Relaxed structures from a DFT study of an adlayer of atomic I on Si-terminated HfSi(210) (axes b < c < a)

They can include metastable forms and reference structures, such as a clean host or a free molecule. Learned potentials proposed many of the starting structures, and made any amorphous part.

A slab (Hf24ISi24), relaxed in rev-vdW-DF2 with the first 20 atoms held:
49
Lattice="11.48 0 0 -4.7718 9.3161 0 0 0 22.5" pbc="T T F"
Si 0.788 1.233 6
Si 4.815 4.577 6
Si -1.598 5.891 6
Si 2.429 9.235 6
Hf 9.566 1.217 6.156
Hf 3.223 2.393 6.156
Hf 7.18 5.875 6.156
Hf 0.837 7.051 6.156
Hf 6.514 2.595 6.669
Hf 0.172 3.771 6.669
Hf 4.129 7.253 6.669
Hf -2.214 8.428 6.669
Si 4.923 0.411 6.825
Si 8.95 3.754 6.825
Si 2.537 5.069 6.825
Si 6.564 8.412 6.825
Si 2.329 3.303 8.543
Si 7.395 4.618 8.543
Si -0.057 7.961 8.543
Si 5.009 9.276 8.543
Hf 4.69 4.626 8.736
Hf 0.736 1.118 8.753
Hf -1.657 5.771 8.772
Hf 2.301 9.266 8.759
Hf 4.029 1.333 9.22
Hf 9.181 2.487 9.247
Hf 1.643 5.995 9.243
Hf 6.79 7.142 9.24
Si 6.455 2.531 9.345
Si -2.312 8.423 9.342
Si 0.071 3.767 9.351
Si 4.075 7.182 9.405
Hf 2.23 3.346 11.173
Si 4.917 3.278 11.202
Hf -0.148 8.003 11.182
Hf 4.956 9.232 11.179
Hf 7.339 4.537 11.257
Si -0.158 2.095 11.354
Si -2.54 6.755 11.395
Si 2.565 7.977 11.376
Hf 1.609 0.125 11.61
Hf 6.742 1.248 11.622
Hf -0.8 4.757 11.627
Hf 4.389 5.876 11.77
Si 6.669 7.356 11.955
Si 4.005 1.209 12.052
Si 9.03 2.559 12.062
Si 1.603 5.857 12.065
I 5.914 4.868 14.069

A slab (Hf24ISi24), relaxed in rev-vdW-DF2 with the first 20 atoms held:
49
Lattice="11.48 0 0 -4.7718 9.3161 0 0 0 22.5" pbc="T T F"
Si 0.788 1.233 6
Si 4.815 4.577 6
Si -1.598 5.891 6
Si 2.429 9.235 6
Hf 9.566 1.217 6.156
Hf 3.223 2.393 6.156
Hf 7.18 5.875 6.156
Hf 0.837 7.051 6.156
Hf 6.514 2.595 6.669
Hf 0.172 3.771 6.669
Hf 4.129 7.253 6.669
Hf -2.214 8.428 6.669
Si 4.923 0.411 6.825
Si 8.95 3.754 6.825
Si 2.537 5.069 6.825
Si 6.564 8.412 6.825
Si 2.329 3.303 8.543
Si 7.395 4.618 8.543
Si -0.057 7.961 8.543
Si 5.009 9.276 8.543
Hf 4.687 4.612 8.747
Hf 2.301 9.28 8.739
Hf 0.74 1.11 8.756
Hf -1.651 5.77 8.764
Hf 4.029 1.35 9.209
Hf 9.175 2.482 9.247
Hf 1.634 5.993 9.214
Si 0.067 3.759 9.347
Hf 6.8 7.147 9.259
Si 4.07 7.176 9.341
Si 6.459 2.522 9.399
Si -2.3 8.421 9.36
Hf 2.238 3.356 11.16
Hf 7.385 4.543 11.195
Si 2.607 7.942 11.221
Hf 5.003 9.192 11.186
Si -0.149 2.089 11.349
Hf -0.123 8.019 11.259
Si 4.968 3.328 11.352
Si -2.52 6.748 11.39
Hf 1.57 0.089 11.628
Hf -0.787 4.752 11.625
Hf 4.362 5.893 11.621
Hf 6.732 1.198 11.744
Si 3.891 1.274 11.947
Si 1.628 5.855 12.028
Si 9.036 2.546 12.063
Si 6.649 7.197 12.067
I 1.119 9.124 14.14

A slab (Hf24ISi24), relaxed in rev-vdW-DF2 with the first 20 atoms held:
49
Lattice="11.48 0 0 -4.7718 9.3161 0 0 0 22.5" pbc="T T F"
Si 0.788 1.233 6
Si 4.815 4.577 6
Si -1.598 5.891 6
Si 2.429 9.235 6
Hf 9.566 1.217 6.156
Hf 3.223 2.393 6.156
Hf 7.18 5.875 6.156
Hf 0.837 7.051 6.156
Hf 6.514 2.595 6.669
Hf 0.172 3.771 6.669
Hf 4.129 7.253 6.669
Hf -2.214 8.428 6.669
Si 4.923 0.411 6.825
Si 8.95 3.754 6.825
Si 2.537 5.069 6.825
Si 6.564 8.412 6.825
Si 2.329 3.303 8.543
Si 7.395 4.618 8.543
Si -0.057 7.961 8.543
Si 5.009 9.276 8.543
Hf 0.747 1.101 8.748
Hf 4.69 4.63 8.725
Hf -1.65 5.761 8.765
Hf 2.299 9.282 8.765
Hf 4.029 1.333 9.22
Hf 9.189 2.475 9.236
Hf 1.643 6.003 9.244
Hf 6.799 7.143 9.248
Si 0.081 3.759 9.34
Si 6.461 2.526 9.382
Si 4.067 7.193 9.36
Si -2.305 8.408 9.35
Si 4.894 3.323 11.192
Hf 2.233 3.352 11.173
Hf -0.151 8.013 11.181
Hf 5.003 9.191 11.187
Si -0.102 2.066 11.31
Hf 7.366 4.504 11.272
Si -2.532 6.721 11.375
Si 2.562 8.006 11.361
Hf 1.607 0.077 11.627
Hf -0.777 4.737 11.628
Hf 4.353 5.901 11.627
Hf 6.748 1.298 11.743
Si 3.98 1.227 12.042
Si 9.165 2.504 12.021
Si 1.613 5.868 12.068
Si 6.653 7.205 12.056
I 6.729 3.198 14.062

A slab (Hf24I2Si24), relaxed in rev-vdW-DF2 with the first 20 atoms held:
50
Lattice="11.48 0 0 -4.7718 9.3161 0 0 0 22.5" pbc="T T F"
Si 0.788 1.233 6
Si 4.815 4.577 6
Si -1.598 5.891 6
Si 2.429 9.235 6
Hf 9.566 1.217 6.156
Hf 3.223 2.393 6.156
Hf 7.18 5.875 6.156
Hf 0.837 7.051 6.156
Hf 6.514 2.595 6.669
Hf 0.172 3.771 6.669
Hf 4.129 7.253 6.669
Hf -2.214 8.428 6.669
Si 4.923 0.411 6.825
Si 8.95 3.754 6.825
Si 2.537 5.069 6.825
Si 6.564 8.412 6.825
Si 2.329 3.303 8.543
Si 7.395 4.618 8.543
Si -0.057 7.961 8.543
Si 5.009 9.276 8.543
Hf -1.648 5.776 8.748
Hf 2.307 9.277 8.737
Hf 0.742 1.119 8.763
Hf 4.694 4.606 8.76
Hf 4.034 1.347 9.232
Hf 9.187 2.479 9.22
Hf 1.645 6.01 9.226
Hf 6.804 7.143 9.244
Si 4.079 7.184 9.349
Si 6.466 2.521 9.42
Si 0.076 3.786 9.408
Si -2.304 8.426 9.351
Hf 2.265 3.354 11.18
Hf 7.39 4.541 11.191
Hf -0.128 8.022 11.182
Hf 5.019 9.2 11.179
Si -0.125 2.1 11.346
Si -2.526 6.752 11.316
Si 2.588 7.984 11.301
Si 4.972 3.332 11.368
Hf 1.594 0.1 11.626
Hf 4.378 5.911 11.624
Hf 6.742 1.217 11.872
Hf -0.804 4.769 11.87
Si 3.954 1.234 12.023
Si 9.077 2.517 11.975
Si 1.659 5.892 12.017
Si 6.682 7.199 12.057
I 6.797 0.956 14.614
I -1.079 5.007 14.601

A slab (Hf24I2Si24), relaxed in rev-vdW-DF2 with the first 20 atoms held:
50
Lattice="11.48 0 0 -4.7718 9.3161 0 0 0 22.5" pbc="T T F"
Si 0.788 1.233 6
Si 4.815 4.577 6
Si -1.598 5.891 6
Si 2.429 9.235 6
Hf 9.566 1.217 6.156
Hf 3.223 2.393 6.156
Hf 7.18 5.875 6.156
Hf 0.837 7.051 6.156
Hf 6.514 2.595 6.669
Hf 0.172 3.771 6.669
Hf 4.129 7.253 6.669
Hf -2.214 8.428 6.669
Si 4.923 0.411 6.825
Si 8.95 3.754 6.825
Si 2.537 5.069 6.825
Si 6.564 8.412 6.825
Si 2.329 3.303 8.543
Si 7.395 4.618 8.543
Si -0.057 7.961 8.543
Si 5.009 9.276 8.543
Hf 2.306 9.282 8.734
Hf 0.729 1.115 8.759
Hf 4.691 4.612 8.751
Hf -1.65 5.784 8.764
Hf 4.029 1.345 9.233
Hf 9.183 2.482 9.235
Hf 1.643 5.993 9.226
Hf 6.799 7.145 9.231
Si 0.076 3.771 9.343
Si 4.068 7.187 9.339
Si 6.466 2.524 9.394
Si -2.317 8.443 9.414
Hf 2.258 3.361 11.184
Hf 7.356 4.577 11.176
Si 2.543 7.938 11.209
Hf -0.138 8.009 11.179
Hf 4.966 9.187 11.24
Si -0.146 2.099 11.352
Si 4.972 3.326 11.36
Si -2.53 6.761 11.357
Hf -0.766 4.791 11.612
Hf 4.356 5.904 11.614
Hf 6.785 1.224 11.753
Hf 1.58 0.111 11.88
Si 9.078 2.703 11.943
Si 4.045 1.221 12.03
Si 6.644 7.176 12.017
Si 1.625 5.878 12.06
I 8.402 0.267 14.022
I 1.43 0.303 14.63

A slab (Hf24I2Si24), relaxed in rev-vdW-DF2 with the first 20 atoms held:
50
Lattice="11.48 0 0 -4.7718 9.3161 0 0 0 22.5" pbc="T T F"
Si 0.788 1.233 6
Si 4.815 4.577 6
Si -1.598 5.891 6
Si 2.429 9.235 6
Hf 9.566 1.217 6.156
Hf 3.223 2.393 6.156
Hf 7.18 5.875 6.156
Hf 0.837 7.051 6.156
Hf 6.514 2.595 6.669
Hf 0.172 3.771 6.669
Hf 4.129 7.253 6.669
Hf -2.214 8.428 6.669
Si 4.923 0.411 6.825
Si 8.95 3.754 6.825
Si 2.537 5.069 6.825
Si 6.564 8.412 6.825
Si 2.329 3.303 8.543
Si 7.395 4.618 8.543
Si -0.057 7.961 8.543
Si 5.009 9.276 8.543
Hf 4.693 4.613 8.745
Hf 2.307 9.271 8.745
Hf 0.735 1.122 8.758
Hf -1.651 5.78 8.758
Hf 4.033 1.351 9.237
Hf 9.189 2.484 9.226
Hf 1.648 6.009 9.237
Hf 6.803 7.142 9.226
Si 6.459 2.524 9.346
Si 4.073 7.183 9.346
Si 0.081 3.785 9.414
Si -2.305 8.444 9.414
Hf 2.272 3.354 11.193
Hf 7.396 4.526 11.177
Hf -0.114 8.012 11.193
Hf 5.01 9.184 11.177
Si -0.134 2.087 11.315
Si -2.52 6.745 11.315
Si 4.98 3.326 11.356
Si 2.594 7.984 11.356
Hf 6.756 1.239 11.611
Hf 4.37 5.897 11.611
Hf 1.585 0.102 11.877
Hf -0.801 4.761 11.877
Si 4.041 1.222 12.027
Si 9.056 2.482 12.01
Si 1.655 5.88 12.027
Si 6.671 7.14 12.01
I 1.342 0.317 14.608
I -1.042 4.975 14.609

A slab (Hf24I2Si24), relaxed in rev-vdW-DF2 with the first 20 atoms held:
50
Lattice="11.48 0 0 -4.7718 9.3161 0 0 0 22.5" pbc="T T F"
Si 0.788 1.233 6
Si 4.815 4.577 6
Si -1.598 5.891 6
Si 2.429 9.235 6
Hf 9.566 1.217 6.156
Hf 3.223 2.393 6.156
Hf 7.18 5.875 6.156
Hf 0.837 7.051 6.156
Hf 6.514 2.595 6.669
Hf 0.172 3.771 6.669
Hf 4.129 7.253 6.669
Hf -2.214 8.428 6.669
Si 4.923 0.411 6.825
Si 8.95 3.754 6.825
Si 2.537 5.069 6.825
Si 6.564 8.412 6.825
Si 2.329 3.303 8.543
Si 7.395 4.618 8.543
Si -0.057 7.961 8.543
Si 5.009 9.276 8.543
Hf 4.697 4.618 8.731
Hf 0.733 1.123 8.757
Hf -1.646 5.768 8.752
Hf 2.301 9.257 8.767
Hf 4.031 1.335 9.219
Hf 9.183 2.487 9.243
Hf 1.643 5.997 9.234
Hf 6.787 7.148 9.22
Si 6.458 2.519 9.341
Si -2.307 8.425 9.33
Si 0.073 3.779 9.396
Si 4.077 7.178 9.394
Hf 2.251 3.301 11.167
Si 4.931 3.261 11.207
Hf 7.349 4.525 11.246
Si -2.592 6.756 11.234
Hf -0.158 7.978 11.247
Hf 4.959 9.228 11.18
Si -0.159 2.102 11.366
Si 2.581 7.964 11.41
Hf 1.61 0.127 11.601
Hf 6.749 1.236 11.618
Hf 4.429 5.871 11.742
Hf -0.797 4.798 11.763
Si 6.687 7.365 11.945
Si 1.751 5.785 11.962
Si 4.012 1.193 12.053
Si 9.038 2.556 12.065
I 6.008 4.903 14.038
I -0.667 6.606 14.07

A slab (Hf24I3Si24), relaxed in rev-vdW-DF2 with the first 20 atoms held:
51
Lattice="11.48 0 0 -4.7718 9.3161 0 0 0 22.5" pbc="T T F"
Si 0.788 1.233 6
Si 4.815 4.577 6
Si -1.598 5.891 6
Si 2.429 9.235 6
Hf 9.566 1.217 6.156
Hf 3.223 2.393 6.156
Hf 7.18 5.875 6.156
Hf 0.837 7.051 6.156
Hf 6.514 2.595 6.669
Hf 0.172 3.771 6.669
Hf 4.129 7.253 6.669
Hf -2.214 8.428 6.669
Si 4.923 0.411 6.825
Si 8.95 3.754 6.825
Si 2.537 5.069 6.825
Si 6.564 8.412 6.825
Si 2.329 3.303 8.543
Si 7.395 4.618 8.543
Si -0.057 7.961 8.543
Si 5.009 9.276 8.543
Hf 0.743 1.119 8.742
Hf 4.699 4.613 8.743
Hf 2.312 9.264 8.746
Hf -1.643 5.782 8.758
Hf 4.033 1.356 9.21
Hf 9.194 2.482 9.238
Hf 1.649 6.01 9.225
Hf 6.808 7.138 9.225
Si 0.079 3.774 9.342
Si 6.478 2.52 9.409
Si 4.086 7.18 9.415
Si -2.307 8.445 9.407
Hf 2.267 3.38 11.174
Hf 7.414 4.554 11.185
Hf -0.12 8.023 11.179
Hf 5.024 9.203 11.193
Si -0.125 2.108 11.309
Si 4.986 3.339 11.304
Si -2.503 6.766 11.345
Si 2.591 7.989 11.312
Hf -0.782 4.766 11.618
Hf 1.579 0.113 11.871
Hf 6.757 1.231 11.874
Hf 4.362 5.888 11.874
Si 3.993 1.269 11.974
Si 9.106 2.569 12.018
Si 1.573 5.911 12.018
Si 6.702 7.174 11.98
I 1.368 0.297 14.605
I 6.795 0.873 14.592
I 4.384 5.707 14.612

A slab (Hf24I3Si24), relaxed in rev-vdW-DF2 with the first 20 atoms held:
51
Lattice="11.48 0 0 -4.7718 9.3161 0 0 0 22.5" pbc="T T F"
Si 0.788 1.233 6
Si 4.815 4.577 6
Si -1.598 5.891 6
Si 2.429 9.235 6
Hf 9.566 1.217 6.156
Hf 3.223 2.393 6.156
Hf 7.18 5.875 6.156
Hf 0.837 7.051 6.156
Hf 6.514 2.595 6.669
Hf 0.172 3.771 6.669
Hf 4.129 7.253 6.669
Hf -2.214 8.428 6.669
Si 4.923 0.411 6.825
Si 8.95 3.754 6.825
Si 2.537 5.069 6.825
Si 6.564 8.412 6.825
Si 2.329 3.303 8.543
Si 7.395 4.618 8.543
Si -0.057 7.961 8.543
Si 5.009 9.276 8.543
Hf 4.7 4.61 8.734
Hf -1.648 5.775 8.745
Hf 2.305 9.265 8.749
Hf 0.727 1.124 8.764
Hf 4.033 1.335 9.223
Hf 9.183 2.482 9.231
Hf 1.645 5.99 9.219
Hf 6.792 7.144 9.214
Si -2.314 8.432 9.329
Si 6.469 2.512 9.376
Si 0.07 3.781 9.386
Si 4.082 7.179 9.37
Hf 2.252 3.306 11.169
Si 4.935 3.256 11.222
Hf 7.325 4.553 11.239
Si -2.586 6.767 11.239
Si 2.551 7.919 11.248
Hf -0.161 7.986 11.237
Hf 4.939 9.219 11.249
Si -0.153 2.112 11.403
Hf 1.617 0.136 11.596
Hf 6.774 1.217 11.741
Hf -0.766 4.831 11.738
Hf 4.425 5.875 11.714
Si 9.066 2.725 11.948
Si 6.682 7.386 11.929
Si 1.767 5.792 11.962
Si 4.017 1.198 12.064
I 8.39 0.338 14.04
I 6.071 4.997 14.016
I -0.609 6.639 14.057

A slab (Hf24I3Si24), relaxed in rev-vdW-DF2 with the first 20 atoms held:
51
Lattice="11.48 0 0 -4.7718 9.3161 0 0 0 22.5" pbc="T T F"
Si 0.788 1.233 6
Si 4.815 4.577 6
Si -1.598 5.891 6
Si 2.429 9.235 6
Hf 9.566 1.217 6.156
Hf 3.223 2.393 6.156
Hf 7.18 5.875 6.156
Hf 0.837 7.051 6.156
Hf 6.514 2.595 6.669
Hf 0.172 3.771 6.669
Hf 4.129 7.253 6.669
Hf -2.214 8.428 6.669
Si 4.923 0.411 6.825
Si 8.95 3.754 6.825
Si 2.537 5.069 6.825
Si 6.564 8.412 6.825
Si 2.329 3.303 8.543
Si 7.395 4.618 8.543
Si -0.057 7.961 8.543
Si 5.009 9.276 8.543
Hf 2.308 9.275 8.736
Hf 0.741 1.125 8.75
Hf 4.698 4.612 8.75
Hf -1.652 5.786 8.756
Hf 4.037 1.357 9.218
Hf 9.194 2.479 9.216
Hf 1.647 6.015 9.231
Hf 6.807 7.143 9.23
Si 4.078 7.184 9.345
Si 6.473 2.521 9.409
Si 0.08 3.793 9.407
Si -2.303 8.445 9.412
Hf 2.281 3.369 11.182
Hf 7.405 4.543 11.182
Hf -0.115 8.027 11.192
Hf 5.031 9.193 11.175
Si -0.117 2.103 11.306
Si 4.991 3.339 11.347
Si -2.513 6.758 11.317
Si 2.599 7.985 11.305
Hf 4.375 5.907 11.617
Hf 1.584 0.108 11.878
Hf 6.752 1.22 11.867
Hf -0.797 4.77 11.873
Si 3.992 1.262 11.978
Si 9.095 2.51 11.976
Si 1.66 5.901 12.02
Si 6.679 7.147 12.015
I 1.46 0.23 14.615
I 6.764 0.924 14.599
I -1.061 5.014 14.593

A slab (Hf24I3Si24), relaxed in rev-vdW-DF2 with the first 20 atoms held:
51
Lattice="11.48 0 0 -4.7718 9.3161 0 0 0 22.5" pbc="T T F"
Si 0.788 1.233 6
Si 4.815 4.577 6
Si -1.598 5.891 6
Si 2.429 9.235 6
Hf 9.566 1.217 6.156
Hf 3.223 2.393 6.156
Hf 7.18 5.875 6.156
Hf 0.837 7.051 6.156
Hf 6.514 2.595 6.669
Hf 0.172 3.771 6.669
Hf 4.129 7.253 6.669
Hf -2.214 8.428 6.669
Si 4.923 0.411 6.825
Si 8.95 3.754 6.825
Si 2.537 5.069 6.825
Si 6.564 8.412 6.825
Si 2.329 3.303 8.543
Si 7.395 4.618 8.543
Si -0.057 7.961 8.543
Si 5.009 9.276 8.543
Hf 4.703 4.61 8.74
Hf 0.739 1.125 8.751
Hf -1.648 5.772 8.75
Hf 2.303 9.257 8.756
Hf 4.036 1.34 9.212
Hf 9.187 2.484 9.234
Hf 1.643 6.001 9.229
Hf 6.79 7.146 9.223
Si -2.31 8.428 9.325
Si 6.474 2.509 9.4
Si 0.074 3.784 9.388
Si 4.082 7.178 9.388
Hf 2.262 3.314 11.165
Si 4.948 3.264 11.227
Hf 7.359 4.534 11.238
Si -2.586 6.764 11.243
Hf -0.163 7.986 11.229
Hf 4.975 9.238 11.184
Si -0.146 2.116 11.356
Si 2.584 7.965 11.357
Hf 1.606 0.131 11.588
Hf -0.793 4.806 11.749
Hf 4.433 5.88 11.732
Hf 6.754 1.216 11.868
Si 6.69 7.376 11.941
Si 3.973 1.212 12.018
Si 9.076 2.598 12.026
Si 1.765 5.801 11.956
I 6.075 5.033 14.022
I -0.572 6.645 14.033
I 6.874 0.893 14.608

A slab (Hf24I4Si24), relaxed in rev-vdW-DF2 with the first 20 atoms held:
52
Lattice="11.48 0 0 -4.7718 9.3161 0 0 0 22.5" pbc="T T F"
Si 0.788 1.233 6
Si 4.815 4.577 6
Si -1.598 5.891 6
Si 2.429 9.235 6
Hf 9.566 1.217 6.156
Hf 3.223 2.393 6.156
Hf 7.18 5.875 6.156
Hf 0.837 7.051 6.156
Hf 6.514 2.595 6.669
Hf 0.172 3.771 6.669
Hf 4.129 7.253 6.669
Hf -2.214 8.428 6.669
Si 4.923 0.411 6.825
Si 8.95 3.754 6.825
Si 2.537 5.069 6.825
Si 6.564 8.412 6.825
Si 2.329 3.303 8.543
Si 7.395 4.618 8.543
Si -0.057 7.961 8.543
Si 5.009 9.276 8.543
Hf 0.735 1.123 8.746
Hf 4.697 4.603 8.743
Hf -1.651 5.781 8.746
Hf 2.311 9.261 8.743
Hf 4.031 1.336 9.216
Hf 9.179 2.488 9.215
Hf 1.645 5.994 9.216
Hf 6.793 7.146 9.215
Si 6.469 2.511 9.367
Si 0.074 3.785 9.365
Si 4.083 7.169 9.367
Si -2.312 8.443 9.365
Si -0.206 2.111 11.247
Hf 2.234 3.289 11.235
Si 4.945 3.252 11.248
Hf 7.325 4.553 11.238
Si -2.592 6.769 11.247
Hf -0.152 7.947 11.235
Si 2.559 7.91 11.248
Hf 4.939 9.212 11.238
Hf 1.615 0.166 11.716
Hf 6.819 1.214 11.712
Hf -0.771 4.824 11.717
Hf 4.433 5.872 11.712
Si 9.075 2.731 11.943
Si 6.689 7.389 11.943
Si 4.161 1.119 11.95
Si 1.775 5.777 11.95
I 8.447 0.36 14.024
I 1.855 1.981 14.033
I 6.062 5.018 14.024
I -0.531 6.638 14.034

A slab (Hf24I4Si24), relaxed in rev-vdW-DF2 with the first 20 atoms held:
52
Lattice="11.48 0 0 -4.7718 9.3161 0 0 0 22.5" pbc="T T F"
Si 0.788 1.233 6
Si 4.815 4.577 6
Si -1.598 5.891 6
Si 2.429 9.235 6
Hf 9.566 1.217 6.156
Hf 3.223 2.393 6.156
Hf 7.18 5.875 6.156
Hf 0.837 7.051 6.156
Hf 6.514 2.595 6.669
Hf 0.172 3.771 6.669
Hf 4.129 7.253 6.669
Hf -2.214 8.428 6.669
Si 4.923 0.411 6.825
Si 8.95 3.754 6.825
Si 2.537 5.069 6.825
Si 6.564 8.412 6.825
Si 2.329 3.303 8.543
Si 7.395 4.618 8.543
Si -0.057 7.961 8.543
Si 5.009 9.276 8.543
Hf 0.74 1.13 8.747
Hf 4.7 4.611 8.74
Hf -1.645 5.788 8.747
Hf 2.314 9.27 8.739
Hf 4.038 1.361 9.215
Hf 9.199 2.481 9.221
Hf 1.652 6.019 9.214
Hf 6.813 7.139 9.222
Si 6.478 2.521 9.406
Si 0.082 3.793 9.405
Si 4.092 7.18 9.406
Si -2.304 8.452 9.405
Hf 2.278 3.384 11.182
Hf 7.423 4.547 11.182
Hf -0.108 8.042 11.182
Hf 5.037 9.206 11.182
Si -0.113 2.113 11.305
Si 4.993 3.342 11.303
Si -2.499 6.771 11.305
Si 2.607 8 11.302
Hf 1.585 0.114 11.873
Hf 6.754 1.233 11.871
Hf -0.8 4.772 11.873
Hf 4.367 5.891 11.871
Si 3.994 1.278 11.978
Si 9.103 2.51 11.979
Si 1.608 5.936 11.977
Si 6.717 7.168 11.98
I 1.401 0.283 14.601
I 6.765 0.987 14.599
I -0.986 4.939 14.6
I 4.376 5.645 14.599

A slab (Hf24I4Si24), relaxed in rev-vdW-DF2 with the first 20 atoms held:
52
Lattice="11.48 0 0 -4.7718 9.3161 0 0 0 22.5" pbc="T T F"
Si 0.788 1.233 6
Si 4.815 4.577 6
Si -1.598 5.891 6
Si 2.429 9.235 6
Hf 9.566 1.217 6.156
Hf 3.223 2.393 6.156
Hf 7.18 5.875 6.156
Hf 0.837 7.051 6.156
Hf 6.514 2.595 6.669
Hf 0.172 3.771 6.669
Hf 4.129 7.253 6.669
Hf -2.214 8.428 6.669
Si 4.923 0.411 6.825
Si 8.95 3.754 6.825
Si 2.537 5.069 6.825
Si 6.564 8.412 6.825
Si 2.329 3.303 8.543
Si 7.395 4.618 8.543
Si -0.057 7.961 8.543
Si 5.009 9.276 8.543
Hf 0.749 1.123 8.733
Hf 2.309 9.256 8.749
Hf 4.702 4.605 8.75
Hf -1.651 5.778 8.751
Hf 4.03 1.341 9.195
Hf 9.183 2.488 9.222
Hf 1.646 6.005 9.226
Hf 6.792 7.147 9.225
Si 6.476 2.51 9.397
Si 0.079 3.789 9.366
Si 4.082 7.171 9.387
Si -2.305 8.437 9.362
Si -0.191 2.118 11.22
Hf 2.248 3.299 11.228
Si 4.962 3.261 11.249
Hf 7.365 4.532 11.238
Hf -0.15 7.944 11.225
Hf 4.98 9.23 11.175
Si -2.584 6.764 11.254
Si 2.594 7.955 11.35
Hf 1.614 0.162 11.705
Hf -0.786 4.798 11.728
Hf 4.445 5.879 11.73
Si 4.127 1.118 11.899
Hf 6.802 1.212 11.851
Si 1.776 5.782 11.949
Si 9.097 2.608 12.027
Si 6.701 7.385 11.959
I 1.929 1.996 14.01
I 6.062 5.04 14.029
I -0.492 6.651 14.012
I 6.961 0.908 14.597

A slab (Hf24I4Si24), relaxed in rev-vdW-DF2 with the first 20 atoms held:
52
Lattice="11.48 0 0 -4.7718 9.3161 0 0 0 22.5" pbc="T T F"
Si 0.788 1.233 6
Si 4.815 4.577 6
Si -1.598 5.891 6
Si 2.429 9.235 6
Hf 9.566 1.217 6.156
Hf 3.223 2.393 6.156
Hf 7.18 5.875 6.156
Hf 0.837 7.051 6.156
Hf 6.514 2.595 6.669
Hf 0.172 3.771 6.669
Hf 4.129 7.253 6.669
Hf -2.214 8.428 6.669
Si 4.923 0.411 6.825
Si 8.95 3.754 6.825
Si 2.537 5.069 6.825
Si 6.564 8.412 6.825
Si 2.329 3.303 8.543
Si 7.395 4.618 8.543
Si -0.057 7.961 8.543
Si 5.009 9.276 8.543
Hf 0.739 1.129 8.727
Hf 4.698 4.61 8.741
Hf -1.645 5.783 8.748
Hf 2.311 9.264 8.746
Hf 4.043 1.363 9.217
Hf 9.209 2.479 9.21
Hf 1.649 6.012 9.227
Hf 6.801 7.14 9.201
Si 6.487 2.526 9.416
Si 0.08 3.79 9.384
Si 4.083 7.169 9.409
Si -2.313 8.461 9.388
Hf 2.279 3.388 11.18
Si -2.507 6.829 11.226
Hf -0.112 8.041 11.177
Hf 5.036 9.181 11.168
Si -0.108 2.107 11.297
Si 5 3.342 11.309
Hf 7.447 4.554 11.259
Si 2.598 7.984 11.311
Hf -0.834 4.773 11.732
Hf 1.581 0.114 11.871
Hf 6.739 1.22 11.882
Si 9.111 2.421 11.916
Hf 4.363 5.89 11.876
Si 3.985 1.279 11.979
Si 1.56 5.912 12.027
Si 6.709 7.193 11.955
I 8.935 4.885 14.063
I 1.453 0.237 14.611
I 6.723 0.97 14.609
I 4.435 5.683 14.607

A slab (Hf24I5Si24), relaxed in rev-vdW-DF2 with the first 20 atoms held:
53
Lattice="11.48 0 0 -4.7718 9.3161 0 0 0 22.5" pbc="T T F"
Si 0.788 1.233 6
Si 4.815 4.577 6
Si -1.598 5.891 6
Si 2.429 9.235 6
Hf 9.566 1.217 6.156
Hf 3.223 2.393 6.156
Hf 7.18 5.875 6.156
Hf 0.837 7.051 6.156
Hf 6.514 2.595 6.669
Hf 0.172 3.771 6.669
Hf 4.129 7.253 6.669
Hf -2.214 8.428 6.669
Si 4.923 0.411 6.825
Si 8.95 3.754 6.825
Si 2.537 5.069 6.825
Si 6.564 8.412 6.825
Si 2.329 3.303 8.543
Si 7.395 4.618 8.543
Si -0.057 7.961 8.543
Si 5.009 9.276 8.543
Hf 0.737 1.124 8.749
Hf -1.641 5.781 8.734
Hf 2.316 9.287 8.698
Hf 4.692 4.626 8.755
Hf 4.03 1.351 9.183
Hf 9.206 2.49 9.218
Hf 1.651 6.024 9.193
Hf 6.811 7.136 9.238
Si 6.474 2.519 9.39
Si 0.09 3.79 9.41
Si 4.093 7.172 9.41
Si -2.315 8.446 9.388
Si 5.027 3.335 11.227
Hf 7.431 4.546 11.182
Si 2.54 8.02 11.162
Hf -0.138 8.071 11.162
Si -0.105 2.098 11.321
Hf 2.29 3.407 11.259
Si -2.467 6.748 11.252
Hf 5.021 9.198 11.268
Hf 4.351 5.911 11.815
Hf 1.607 0.086 11.852
Si 4.008 1.271 11.93
Hf 6.736 1.253 11.86
Hf -0.801 4.754 11.873
Si 1.541 6.023 11.926
Si 9.092 2.498 11.979
Si 6.793 7.112 12.006
I 3.296 4.189 14.018
I 4.527 7.976 13.968
I 1.69 0.133 14.594
I 6.509 1.425 14.6
I -1.077 4.889 14.595

A slab (Hf24I5Si24), relaxed in rev-vdW-DF2 with the first 20 atoms held:
53
Lattice="11.48 0 0 -4.7718 9.3161 0 0 0 22.5" pbc="T T F"
Si 0.788 1.233 6
Si 4.815 4.577 6
Si -1.598 5.891 6
Si 2.429 9.235 6
Hf 9.566 1.217 6.156
Hf 3.223 2.393 6.156
Hf 7.18 5.875 6.156
Hf 0.837 7.051 6.156
Hf 6.514 2.595 6.669
Hf 0.172 3.771 6.669
Hf 4.129 7.253 6.669
Hf -2.214 8.428 6.669
Si 4.923 0.411 6.825
Si 8.95 3.754 6.825
Si 2.537 5.069 6.825
Si 6.564 8.412 6.825
Si 2.329 3.303 8.543
Si 7.395 4.618 8.543
Si -0.057 7.961 8.543
Si 5.009 9.276 8.543
Hf 0.737 1.133 8.746
Hf 4.704 4.625 8.712
Hf 2.304 9.28 8.741
Hf -1.659 5.794 8.762
Hf 4.032 1.354 9.195
Hf 9.176 2.469 9.228
Hf 1.645 6.008 9.215
Hf 6.811 7.144 9.207
Si 6.475 2.518 9.4
Si 0.055 3.795 9.405
Si 4.093 7.176 9.364
Si -2.306 8.453 9.409
Si 4.946 3.309 11.181
Hf 2.258 3.408 11.162
Hf 7.317 4.601 11.239
Si 2.619 7.943 11.196
Hf -0.116 8.054 11.243
Hf 4.987 9.22 11.193
Si -0.12 2.141 11.28
Si -2.522 6.795 11.351
Hf 4.4 5.886 11.732
Hf 1.575 0.155 11.849
Hf 6.731 1.203 11.843
Hf -0.768 4.826 11.848
Si 3.931 1.349 11.924
Si 9.024 2.738 11.924
Si 6.669 7.317 11.902
Si 1.69 5.906 12.022
I 8.992 0.883 13.905
I 6 4.904 14.024
I 0.71 8.908 14.026
I 1.44 0.329 14.6
I -0.833 4.879 14.606
